Relaxed structures from a DFT study of Fe on Si's site at the perfect screw dislocation in Si (Fd-3m)

They can include metastable forms and reference structures, such as a clean host or a free molecule. Learned potentials proposed many of the starting structures, and made any amorphous part.

The defect in the dipole's cell (FeSi575, charge -1, net moment 3 μB), relaxed in r2SCAN:
576
Lattice="20.3435 -18.8596 1.9249 19.8426 18.8596 -1.9245 0 0 15.3992" pbc="T T T"
Si 28.892 9.817 -0.967
Si 13.281 8.968 -0.682
Si 26.657 9.079 -0.749
Si 24.44 5.939 -0.556
Si 13.278 6.612 -0.621
Si 15.503 9.773 -0.55
Si 24.412 13.005 -0.582
Si 17.766 5.875 -0.46
Si 19.985 6.68 -0.454
Si 19.974 9.036 -0.496
Si 22.197 9.838 -0.543
Si 15.499 12.132 -0.517
Si 22.189 12.197 -0.49
Si 17.719 12.932 -0.446
Si 17.796 3.521 -0.318
Si 17.697 15.287 -0.316
Si 19.91 16.099 -0.296
Si 15.739 0.364 -0.021
Si 22.357 0.415 -0.016
Si 39.051 0.383 0.008
Si 19.845 18.452 -0.049
Si 13.573 -0.451 0.054
Si 5.592 0.439 0.08
Si 28.809 0.565 0.149
Si 24.652 -3.483 0.422
Si 13.505 -2.81 0.364
Si 5.483 2.784 0.36
Si 34.521 3.471 0.376
Si 32.303 2.649 0.487
Si 11.319 -3.7 0.645
Si 26.856 -2.635 0.577
Si 7.715 3.509 0.612
Si 11.307 -6.019 0.717
Si 7.708 5.884 0.71
Si 30.025 6.683 0.83
Si 29.131 -9.002 0.943
Si 29.118 -6.623 0.886
Si 30.026 9.038 0.91
Si 9.055 -6.685 1.036
Si 9.919 9.024 0.982
Si 27.775 6.023 1.143
Si 9.922 6.658 1.057
Si 31.347 -5.885 1.196
Si 27.77 3.713 1.196
Si 12.156 9.768 1.196
Si 25.547 9.845 1.229
Si 31.331 -3.51 1.291
Si 25.544 12.21 1.294
Si 6.762 -2.666 1.375
Si 12.205 2.679 1.355
Si 14.409 5.845 1.35
Si 16.633 6.645 1.44
Si 23.331 6.695 1.395
Si 16.625 9.002 1.391
Si 23.321 9.055 1.365
Si 18.847 9.804 1.429
Si 14.373 12.916 1.395
Si 4.544 -3.49 1.495
Si 33.566 -2.796 1.534
Si 25.581 2.841 1.474
Si 14.427 3.487 1.496
Si 21.108 5.899 1.478
Si 18.837 12.16 1.472
Si 21.056 12.963 1.459
Si 10.286 -0.549 1.606
Si 18.923 2.734 1.64
Si 21.136 3.543 1.613
Si 21.027 15.318 1.6
Si 33.443 -0.452 1.804
Si 2.192 0.414 1.905
Si 12.405 0.355 1.888
Si 19 0.384 1.912
Si 35.675 0.357 1.907
Si 25.681 0.531 1.901
Si 16.791 -0.43 1.96
Si 6.674 -0.341 2.028
Si 23.483 -0.346 1.974
Si 19.152 -16.124 2.177
Si 21.364 -15.307 2.201
Si 21.314 -3.52 2.232
Si 16.835 -2.782 2.194
Si 21.345 -12.951 2.334
Si 19.097 -6.692 2.346
Si 14.622 -3.586 2.294
Si 23.535 -2.7 2.303
Si 35.645 2.702 2.256
Si 4.357 3.574 2.287
Si 16.88 -12.218 2.37
Si 23.564 -12.145 2.413
Si 16.876 -9.858 2.424
Si 23.565 -9.785 2.45
Si 19.099 -9.051 2.385
Si 14.633 -5.94 2.422
Si 21.317 -5.88 2.363
Si 14.657 -13.024 2.455
Si 25.784 -6.613 2.537
Si 10.154 -2.774 2.513
Si 31.156 3.485 2.525
Si 12.417 -9.084 2.617
Si 25.785 -8.973 2.592
Si 12.419 -6.737 2.628
Si 28.742 0.564 2.594
Si 27.991 -5.773 2.747
Si 27.975 -3.354 2.684
Si 8.812 2.867 2.659
Si 31.153 5.847 2.679
Si 8.709 0.56 2.933
Si 28.892 9.826 2.891
Si 7.934 -5.87 3.029
Si 28.915 2.843 3.017
Si 11.056 5.852 3.05
Si 32.499 -6.739 3.115
Si 26.666 6.706 3.136
Si 26.663 9.065 3.132
Si 7.945 -3.501 3.151
Si 30.229 -2.757 3.242
Si 11.06 3.484 3.188
Si 13.282 6.637 3.234
Si 13.273 8.999 3.17
Si 24.447 5.911 3.318
Si 15.501 9.782 3.299
Si 22.194 9.83 3.305
Si 15.493 12.139 3.33
Si 24.408 12.995 3.258
Si 34.704 -3.587 3.446
Si 24.474 3.551 3.432
Si 17.758 5.867 3.387
Si 19.98 6.672 3.392
Si 19.971 9.029 3.351
Si 22.187 12.189 3.357
Si 17.714 12.94 3.405
Si 36.918 -2.786 3.548
Si 3.394 -2.721 3.478
Si 15.567 2.698 3.478
Si 17.785 3.51 3.526
Si 17.69 15.296 3.536
Si 22.256 2.759 3.558
Si 19.902 16.105 3.559
Fe 26.896 -0.468 3.678
Si 3.239 -0.381 3.818
Si 36.861 -0.432 3.776
Si 15.612 0.356 3.834
Si 22.319 0.408 3.839
Si 32.425 0.358 3.839
Si 39.071 0.38 3.829
Si 19.826 18.455 3.824
Si 13.384 -0.458 3.935
Si 20.122 -0.403 3.86
Si 5.404 0.436 3.899
Si 22.49 -16.095 4.1
Si 18.021 -15.349 4.134
Si 17.955 -3.569 4.133
Si 20.167 -2.755 4.117
Si 30.266 -0.527 4.097
Si 13.49 -2.803 4.212
Si 5.47 2.794 4.212
Si 34.505 3.482 4.24
Si 18.001 -12.992 4.274
Si 24.685 -12.931 4.34
Si 20.221 -12.185 4.269
Si 20.215 -9.828 4.313
Si 15.755 -6.726 4.334
Si 22.431 -6.667 4.315
Si 17.973 -5.924 4.263
Si 24.649 -3.507 4.3
Si 13.538 -12.241 4.426
Si 15.756 -9.083 4.364
Si 22.437 -9.024 4.36
Si 24.651 -5.865 4.425
Si 32.279 2.681 4.373
Si 26.908 -12.149 4.513
Si 13.538 -9.888 4.496
Si 26.908 -9.793 4.53
Si 11.258 -3.527 4.46
Si 7.655 3.684 4.499
Si 11.265 -5.902 4.553
Si 26.837 -2.65 4.604
Si 7.668 6.004 4.576
Si 29.132 -6.664 4.709
Si 30.012 6.635 4.671
Si 29.134 -9.029 4.774
Si 9.924 9.031 4.832
Si 30.014 9.001 4.753
Si 9.049 -6.671 4.896
Si 9.919 6.671 4.901
Si 31.39 -6.013 5.026
Si 27.8 5.84 5.002
Si 31.406 -3.693 5.093
Si 27.81 3.451 5.072
Si 12.156 9.778 5.073
Si 25.532 9.865 5.075
Si 25.53 12.22 5.146
Si 6.771 -2.698 5.195
Si 12.214 2.65 5.232
Si 14.408 5.833 5.197
Si 23.321 6.695 5.242
Si 16.624 8.999 5.237
Si 23.315 9.055 5.215
Si 4.55 -3.507 5.333
Si 25.613 2.623 5.298
Si 14.434 3.47 5.349
Si 21.1 5.899 5.326
Si 16.631 6.64 5.289
Si 18.848 9.803 5.276
Si 18.841 12.161 5.318
Si 14.377 12.916 5.253
Si 21.062 12.967 5.306
Si 33.589 -2.811 5.377
Si 21.038 15.325 5.445
Si 8.69 0.531 5.455
Si 18.912 2.733 5.484
Si 21.125 3.544 5.456
Si 25.703 0.209 5.578
Si 33.625 -0.451 5.662
Si 6.57 -0.374 5.732
Si 18.98 0.381 5.732
Si 16.787 -0.435 5.761
Si 23.442 -0.409 5.789
Si 2.191 0.412 5.802
Si 35.8 0.358 5.752
Si 12.302 0.324 5.88
Si 19.158 -16.129 6.02
Si 21.37 -15.319 6.047
Si 16.825 -2.786 6.033
Si 14.614 -3.595 6.139
Si 21.269 -3.55 6.083
Si 23.477 -2.747 6.148
Si 35.664 2.698 6.096
Si 4.353 3.571 6.143
Si 21.347 -12.963 6.182
Si 16.875 -12.218 6.223
Si 19.091 -9.059 6.238
Si 19.083 -6.704 6.2
Si 21.3 -5.902 6.216
Si 14.653 -13.021 6.317
Si 23.566 -12.161 6.263
Si 16.871 -9.861 6.276
Si 23.559 -9.807 6.299
Si 14.628 -5.951 6.263
Si 12.402 -9.096 6.439
Si 25.786 -9.029 6.438
Si 12.405 -6.737 6.43
Si 25.78 -6.672 6.385
Si 8.821 2.754 6.366
Si 31.111 3.474 6.418
Si 28.021 -3.579 6.499
Si 10.162 -2.883 6.506
Si 31.128 5.843 6.541
Si 28.013 -5.923 6.603
Si 30.324 -0.583 6.638
Si 28.888 9.805 6.732
Si 10.268 -0.577 6.784
Si 7.916 -5.865 6.888
Si 30.258 -2.891 6.942
Si 11.04 5.848 6.894
Si 26.656 6.698 6.927
Si 26.655 9.053 6.948
Si 32.498 -6.728 7.008
Si 7.914 -3.5 7.03
Si 28.901 2.736 7.042
Si 11.029 3.479 7.01
Si 13.281 8.966 7.015
Si 24.454 5.863 7.129
Si 13.278 6.61 7.079
Si 15.502 9.772 7.149
Si 24.411 13.006 7.117
Si 24.483 3.485 7.228
Si 17.763 5.875 7.239
Si 19.983 6.679 7.244
Si 19.972 9.036 7.202
Si 22.195 9.838 7.154
Si 15.5 12.13 7.18
Si 22.188 12.198 7.209
Si 34.706 -3.59 7.3
Si 3.413 -2.722 7.32
Si 15.582 2.706 7.336
Si 17.719 12.932 7.252
Si 36.917 -2.785 7.408
Si 22.249 2.744 7.39
Si 17.793 3.52 7.379
Si 17.699 15.288 7.383
Si 19.911 16.102 7.403
Si 32.37 0.314 7.544
Si 19.845 18.455 7.646
Si 3.368 -0.378 7.676
Si 20.073 -0.412 7.697
Si 26.635 -0.417 7.704
Si 36.86 -0.434 7.665
Si 15.737 0.363 7.674
Si 22.277 0.394 7.653
Si 39.052 0.384 7.699
Si 13.571 -0.451 7.752
Si 5.594 0.439 7.78
Si 22.484 -16.095 7.961
Si 18.033 -15.344 7.978
Si 17.934 -3.57 7.984
Si 20.143 -2.762 7.967
Si 28.749 0.516 7.968
Si 18.007 -12.99 8.121
Si 20.225 -12.184 8.114
Si 17.958 -5.926 8.114
Si 24.639 -3.521 8.123
Si 13.503 -2.812 8.063
Si 5.484 2.784 8.061
Si 34.517 3.465 8.078
Si 24.686 -12.934 8.2
Si 20.217 -9.829 8.161
Si 15.745 -9.086 8.216
Si 22.438 -9.027 8.208
Si 15.74 -6.729 8.187
Si 22.43 -6.672 8.163
Si 32.298 2.641 8.192
Si 13.517 -12.236 8.28
Si 13.518 -9.871 8.345
Si 24.653 -5.876 8.265
Si 11.317 -3.704 8.344
Si 26.866 -2.721 8.298
Si 7.716 3.506 8.313
Si 26.902 -12.136 8.414
Si 26.906 -9.788 8.413
Si 11.304 -6.024 8.416
Si 7.709 5.88 8.413
Si 30.011 6.665 8.532
Si 29.146 -9.056 8.643
Si 29.148 -6.7 8.581
Si 30.018 9.024 8.611
Si 9.052 -6.694 8.736
Si 9.925 9.007 8.694
Si 27.761 5.992 8.847
Si 9.925 6.646 8.764
Si 31.36 -5.909 8.892
Si 27.747 3.671 8.91
Si 12.16 9.759 8.9
Si 25.546 9.84 8.919
Si 31.357 -3.534 8.98
Si 23.324 9.039 9.049
Si 25.544 12.206 8.989
Si 6.762 -2.666 9.075
Si 12.205 2.682 9.057
Si 14.409 5.846 9.051
Si 16.633 6.644 9.14
Si 23.336 6.674 9.068
Si 16.623 9.002 9.091
Si 18.846 9.803 9.128
Si 14.379 12.91 9.095
Si 4.543 -3.49 9.195
Si 33.585 -2.806 9.23
Si 25.566 2.768 9.199
Si 14.427 3.487 9.197
Si 21.108 5.893 9.172
Si 18.835 12.16 9.172
Si 21.054 12.966 9.157
Si 10.289 -0.55 9.307
Si 18.92 2.731 9.335
Si 21.136 3.537 9.303
Si 21.026 15.32 9.301
Si 33.471 -0.459 9.488
Si 25.498 0.412 9.54
Si 23.331 -0.392 9.635
Si 2.193 0.415 9.602
Si 12.409 0.356 9.589
Si 18.983 0.381 9.613
Si 35.696 0.357 9.595
Si 16.778 -0.433 9.662
Si 6.674 -0.341 9.728
Si 19.152 -16.124 9.874
Si 21.364 -15.309 9.9
Si 21.274 -3.545 9.924
Si 16.827 -2.786 9.896
Si 21.343 -12.954 10.034
Si 19.083 -6.704 10.046
Si 14.616 -3.59 9.995
Si 23.485 -2.733 9.979
Si 35.653 2.701 9.952
Si 4.358 3.574 9.987
Si 16.876 -12.224 10.07
Si 23.562 -12.151 10.113
Si 16.87 -9.865 10.123
Si 23.562 -9.794 10.149
Si 19.091 -9.061 10.085
Si 14.628 -5.945 10.123
Si 21.301 -5.899 10.062
Si 14.652 -13.03 10.155
Si 25.787 -6.635 10.235
Si 10.155 -2.775 10.213
Si 31.153 3.478 10.234
Si 12.41 -9.093 10.318
Si 25.782 -8.989 10.292
Si 12.413 -6.745 10.328
Si 28.038 -3.509 10.326
Si 28.025 -5.875 10.434
Si 8.813 2.866 10.361
Si 31.15 5.844 10.381
Si 28.798 0.552 10.486
Si 8.709 0.559 10.634
Si 28.892 9.828 10.589
Si 7.933 -5.872 10.727
Si 28.906 2.861 10.75
Si 32.507 -6.75 10.817
Si 7.946 -3.502 10.85
Si 11.057 5.852 10.759
Si 26.66 6.718 10.829
Si 26.661 9.073 10.826
Si 30.255 -2.786 10.923
Si 11.06 3.484 10.893
Si 13.283 6.636 10.937
Si 13.274 8.999 10.876
Si 24.439 5.925 11.005
Si 19.972 9.027 11.048
Si 15.502 9.781 11.002
Si 22.196 9.825 10.992
Si 15.492 12.138 11.035
Si 22.188 12.185 11.049
Si 24.408 12.994 10.953
Si 34.711 -3.594 11.148
Si 24.455 3.571 11.119
Si 17.76 5.866 11.086
Si 19.982 6.67 11.089
Si 17.713 12.939 11.106
Si 36.923 -2.788 11.249
Si 3.393 -2.72 11.178
Si 15.57 2.698 11.179
Si 17.788 3.509 11.226
Si 17.688 15.296 11.24
Si 22.246 2.763 11.255
Si 19.901 16.105 11.261
Si 26.77 -0.347 11.408
Si 3.237 -0.379 11.518
Si 36.872 -0.433 11.472
Si 15.615 0.357 11.542
Si 22.287 0.414 11.543
Si 32.507 0.356 11.533
Si 39.079 0.382 11.527
Si 19.824 18.456 11.527
Si 13.388 -0.457 11.638
Si 20.1 -0.404 11.567
Si 5.403 0.436 11.599
Si 22.491 -16.095 11.799
Si 18.027 -15.347 11.833
Si 17.951 -3.57 11.835
Si 20.161 -2.755 11.818
Si 30.391 -0.559 11.794
Si 13.491 -2.802 11.915
Si 5.47 2.795 11.913
Si 34.52 3.487 11.938
Si 18.004 -12.99 11.974
Si 24.685 -12.932 12.041
Si 20.224 -12.181 11.968
Si 20.218 -9.823 12.012
Si 15.753 -6.727 12.035
Si 22.436 -6.658 12.011
Si 17.971 -5.925 11.964
Si 24.637 -3.487 11.966
Si 13.536 -12.243 12.126
Si 15.755 -9.084 12.064
Si 22.441 -9.018 12.059
Si 24.659 -5.85 12.114
Si 26.855 -2.664 12.096
Si 32.3 2.681 12.068
Si 26.908 -12.15 12.215
Si 13.537 -9.89 12.196
Si 26.908 -9.795 12.234
Si 11.259 -3.526 12.16
Si 7.656 3.685 12.2
Si 11.265 -5.901 12.253
Si 7.668 6.005 12.278
Si 29.142 -6.682 12.424
Si 30.021 6.656 12.371
Si 29.137 -9.041 12.486
Si 9.92 9.042 12.547
Si 30.02 9.018 12.453
Si 9.05 -6.669 12.595
Si 9.917 6.678 12.609
Si 31.397 -6.022 12.728
Si 27.802 5.897 12.704
Si 31.408 -3.703 12.8
Si 27.808 3.529 12.78
Si 12.154 9.782 12.778
Si 25.531 9.873 12.772
Si 25.53 12.225 12.843
Si 6.772 -2.698 12.894
Si 12.216 2.649 12.934
Si 14.41 5.833 12.898
Si 23.316 6.713 12.934
Si 16.627 8.999 12.939
Si 23.312 9.067 12.908
Si 4.55 -3.507 13.031
Si 25.581 2.792 13.043
Si 14.436 3.47 13.05
Si 21.101 5.902 13.026
Si 16.635 6.639 12.99
Si 18.851 9.802 12.975
Si 18.841 12.16 13.018
Si 14.374 12.916 12.958
Si 21.064 12.963 13.003
Si 33.594 -2.814 13.077
Si 21.039 15.321 13.144
Si 8.689 0.53 13.155
Si 18.915 2.734 13.187
Si 21.127 3.546 13.161
Si 25.685 0.451 13.337
Si 33.666 -0.455 13.372
Si 6.569 -0.374 13.432
Si 16.797 -0.432 13.473
Si 23.467 -0.367 13.468
Si 2.19 0.413 13.504
Si 18.994 0.384 13.453
Si 35.829 0.36 13.456
Si 12.303 0.324 13.582
Si 19.162 -16.127 13.72
Si 21.373 -15.315 13.746
Si 16.833 -2.783 13.738
Si 14.62 -3.591 13.841
Si 21.293 -3.525 13.777
Si 23.508 -2.709 13.835
Si 35.673 2.7 13.796
Si 4.354 3.575 13.843
Si 21.351 -12.958 13.882
Si 16.882 -12.211 13.922
Si 19.099 -9.048 13.938
Si 19.094 -6.691 13.899
Si 21.314 -5.882 13.913
Si 14.661 -13.015 14.015
Si 23.57 -12.153 13.963
Si 16.878 -9.853 13.976
Si 23.564 -9.796 13.998
Si 14.633 -5.946 13.964
Si 12.408 -9.086 14.139
Si 25.79 -9.01 14.135
Si 12.409 -6.729 14.13
Si 25.785 -6.646 14.078
Si 8.821 2.753 14.066
Si 31.135 3.496 14.104
Si 27.995 -3.48 14.151
Si 10.163 -2.882 14.205
Si 31.143 5.862 14.237
Si 28.004 -5.849 14.274
Si 30.381 -0.577 14.288
Si 10.268 -0.577 14.483
Si 7.917 -5.863 14.586
Si 30.251 -2.874 14.634
Si 11.04 5.848 14.594
Si 26.656 6.734 14.634
Si 32.493 -6.723 14.719
Si 7.915 -3.498 14.729
Si 28.922 2.792 14.71
Si 11.029 3.479 14.71
Si 34.698 -3.589 15.009
Si 3.413 -2.724 15.019
Si 15.584 2.706 15.037
Si 24.456 3.593 14.957
Si 36.911 -2.785 15.112
Si 22.255 2.765 15.101
Si 32.394 0.324 15.237
Si 3.367 -0.379 15.377
Si 20.131 -0.396 15.411
Si 36.859 -0.436 15.38
Si 26.668 -0.318 15.38
Si 22.485 -16.093 15.661
Si 18.039 -15.339 15.678
Si 17.958 -3.557 15.685
Si 20.175 -2.747 15.673
Si 18.012 -12.984 15.821
Si 20.23 -12.177 15.814
Si 17.971 -5.914 15.814
Si 24.687 -12.928 15.9
Si 20.224 -9.82 15.861
Si 15.754 -9.076 15.915
Si 22.444 -9.012 15.907
Si 15.751 -6.719 15.886
Si 22.442 -6.654 15.861
Si 13.53 -12.222 15.978
Si 13.527 -9.859 16.043
Si 24.662 -5.845 15.96
Si 26.903 -12.125 16.113
Si 26.905 -9.772 16.111
